Relaxed structures: Pm-3n Nb3Au(100) on P4/mmm FePt(001)

1 cell of Nb3Au(100) on 4 of FePt(001), with [001] along [100]; the film is strained by +4.8% and +4.8% in the plane and −3.0% along its normal. The learned potential PET-MAD placed the film on the substrate, for up to three pairs of terminations. DFT then relaxed up to 6 Å on each side of the interface, with the rest of the substrate held and the rest of the film rigid, and the same atoms of each slab alone.

The interface (5 Au, 16 Fe, 15 Nb and 16 Pt atoms), relaxed in r2SCAN+rVV10:
52
Lattice="5.4544 0 0 0 5.4544 0 0 0 40.32" pbc="T T F"
Pt 1.364 1.364 7.242
Pt 4.091 1.364 7.242
Pt 1.364 4.091 7.242
Pt 4.091 4.091 7.242
Fe 0 0 9.097
Fe 2.727 0 9.097
Fe 0 2.727 9.097
Fe 2.727 2.727 9.097
Pt 1.364 1.364 10.952
Pt 4.091 1.364 10.952
Pt 1.364 4.091 10.952
Pt 4.091 4.091 10.952
Fe 0 0 12.806
Fe 2.727 0 12.806
Fe 0 2.727 12.806
Fe 2.727 2.727 12.806
Pt 1.364 1.364 14.661
Pt 4.091 1.364 14.661
Pt 1.364 4.091 14.661
Pt 4.091 4.091 14.661
Fe 2.729 0 16.526
Fe 5.454 0.001 16.503
Fe -0.001 2.726 16.503
Fe 2.729 2.727 16.525
Pt 1.353 1.364 18.362
Pt 4.107 1.364 18.363
Pt 1.353 4.091 18.358
Pt 4.125 4.091 18.412
Fe 2.702 2.75 20.117
Fe 2.701 5.433 20.117
Fe 0.033 0.072 20.299
Fe 0.034 2.654 20.299
Au 3.438 1.363 22.137
Nb 1.726 4.092 22.094
Nb 4.45 4.091 22.181
Nb 0.602 1.363 23.067
Nb 3.141 2.75 24.568
Au 0.427 4.092 24.588
Nb 3.14 5.433 24.571
Nb 0.517 1.365 25.741
Au 3.233 1.368 27.062
Nb 1.896 4.092 27.061
Nb 4.578 4.096 27.062
Nb 0.505 1.368 28.323
Nb 3.237 2.761 29.649
Au 0.51 4.092 29.56
Nb 3.236 5.43 29.642
Nb 0.519 1.363 30.839
Nb 1.864 4.093 32.019
Nb 4.625 4.091 32.025
Au 3.246 1.36 32.206
Nb 0.51 1.357 33.174

The strained slab of Pm-3n Nb3Au(100) alone (5 Au and 15 Nb atoms), relaxed in r2SCAN+rVV10:
20
Lattice="5.4544 0 0 0 5.4544 0 0 0 25.6" pbc="T T F"
Au 3.458 1.221 7.229
Nb 2.115 3.956 7.341
Nb 4.787 3.958 7.347
Nb 0.731 1.461 8.382
Nb 3.458 2.795 9.658
Nb 3.459 5.415 9.693
Au 0.732 4.159 9.764
Nb 0.728 1.409 10.911
Au 3.455 1.38 12.208
Nb 2.117 4.103 12.207
Nb 4.8 4.107 12.208
Nb 0.726 1.38 13.47
Au 0.732 4.103 14.707
Nb 3.458 2.772 14.796
Nb 3.457 5.441 14.789
Nb 0.74 1.374 15.986
Nb 2.086 4.104 17.166
Nb 4.846 4.102 17.171
Au 3.467 1.371 17.352
Nb 0.732 1.369 18.321

The interface (5 Au, 16 Fe, 15 Nb and 16 Pt atoms), relaxed in r2SCAN+rVV10:
52
Lattice="5.4544 0 0 0 5.4544 0 0 0 38.4" pbc="T T F"
Pt 1.364 1.364 6.539
Pt 4.091 1.364 6.539
Pt 1.364 4.091 6.539
Pt 4.091 4.091 6.539
Fe 0 0 8.393
Fe 2.727 0 8.393
Fe 0 2.727 8.393
Fe 2.727 2.727 8.393
Pt 1.364 1.364 10.248
Pt 4.091 1.364 10.248
Pt 1.364 4.091 10.248
Pt 4.091 4.091 10.248
Fe 0 0 12.102
Fe 2.727 0 12.102
Fe 0 2.727 12.102
Fe 2.727 2.727 12.102
Pt 1.364 1.364 13.957
Pt 4.091 1.364 13.957
Pt 1.364 4.091 13.957
Pt 4.091 4.091 13.957
Fe 2.758 2.765 15.807
Fe 5.424 2.765 15.807
Fe 2.754 5.414 15.821
Fe 5.428 5.414 15.821
Pt 1.364 1.379 17.529
Pt 4.091 1.368 17.645
Pt 1.364 4.066 17.701
Pt 4.091 4.08 17.823
Fe 0.132 0.12 19.423
Fe 2.595 0.12 19.431
Fe 0.054 2.576 19.554
Fe 2.671 2.58 19.551
Nb 4.096 4.42 20.918
Nb 1.365 0.726 21.782
Nb 1.367 3.464 21.843
Au 4.088 1.809 21.883
Nb 4.084 4.707 23.358
Nb 0.044 2.015 24.409
Nb 2.688 2.015 24.43
Au 1.351 4.783 24.429
Nb 4.075 4.783 25.783
Nb 1.383 0.711 26.977
Au 4.11 2.054 26.977
Nb 1.377 3.396 26.977
Nb 4.09 4.779 28.286
Au 1.383 4.796 29.441
Nb 0.036 2.07 29.535
Nb 2.7 2.082 29.451
Nb 4.084 4.764 30.838
Nb 1.061 0.666 31.838
Nb 1.075 3.448 31.832
Au 3.776 2.018 31.907

The strained slab of Pm-3n Nb3Au(100) alone (5 Au and 15 Nb atoms), relaxed in r2SCAN+rVV10:
20
Lattice="5.4544 0 0 0 5.4544 0 0 0 24" pbc="T T F"
Nb 4.094 4.948 6.461
Au 4.085 2.224 7.37
Nb 1.353 0.835 7.617
Nb 1.355 3.623 7.618
Nb 4.087 4.952 8.809
Nb 0.075 2.228 9.976
Nb 2.676 2.229 9.99
Au 1.359 4.957 10.108
Nb 4.072 4.964 11.372
Nb 1.373 0.89 12.57
Au 4.1 2.232 12.57
Nb 1.367 3.574 12.57
Nb 4.08 4.957 13.879
Nb 2.69 2.26 15.043
Au 1.373 4.975 15.033
Nb 0.026 2.249 15.128
Nb 4.074 4.942 16.431
Nb 1.051 0.844 17.43
Nb 1.065 3.627 17.425
Au 3.766 2.197 17.5

The interface (5 Au, 16 Fe, 15 Nb and 16 Pt atoms), relaxed in r2SCAN+rVV10:
52
Lattice="5.4544 0 0 0 5.4544 0 0 0 40.32" pbc="T T F"
Fe 0 0 7.113
Fe 2.727 0 7.113
Fe 0 2.727 7.113
Fe 2.727 2.727 7.113
Pt 1.364 1.364 8.967
Pt 4.091 1.364 8.967
Pt 1.364 4.091 8.967
Pt 4.091 4.091 8.967
Fe 0 0 10.822
Fe 2.727 0 10.822
Fe 0 2.727 10.822
Fe 2.727 2.727 10.822
Pt 1.364 1.364 12.677
Pt 4.091 1.364 12.677
Pt 1.364 4.091 12.677
Pt 4.091 4.091 12.677
Fe 0 0 14.531
Fe 2.727 0 14.531
Fe 0 2.727 14.531
Fe 2.727 2.727 14.531
Pt 1.365 1.36 16.406
Pt 4.091 1.362 16.368
Pt 1.365 4.094 16.399
Pt 4.091 4.092 16.362
Fe 2.786 2.732 18.21
Fe 5.407 2.732 18.206
Fe 2.802 5.449 18.258
Fe 5.374 5.449 18.252
Pt 1.359 1.357 19.933
Pt 1.359 4.099 19.945
Pt 4.093 1.404 20.208
Pt 4.093 4.047 20.218
Nb 0.043 0.005 22.083
Nb 2.759 0.004 22.087
Au 1.615 2.725 22.241
Nb 4.273 2.721 23.092
Au 4.038 5.449 24.542
Nb 1.27 1.324 24.577
Nb 1.271 4.124 24.577
Nb 4.157 2.722 25.718
Au 1.405 2.722 27.048
Nb 0.067 5.445 27.048
Nb 2.75 5.449 27.049
Nb 4.131 2.722 28.31
Au 4.137 5.445 29.547
Nb 1.407 1.329 29.629
Nb 1.409 4.114 29.636
Nb 4.145 2.716 30.826
Nb 0.036 5.446 32.006
Nb 2.797 5.444 32.011
Au 1.417 2.713 32.192
Nb 4.137 2.71 33.161
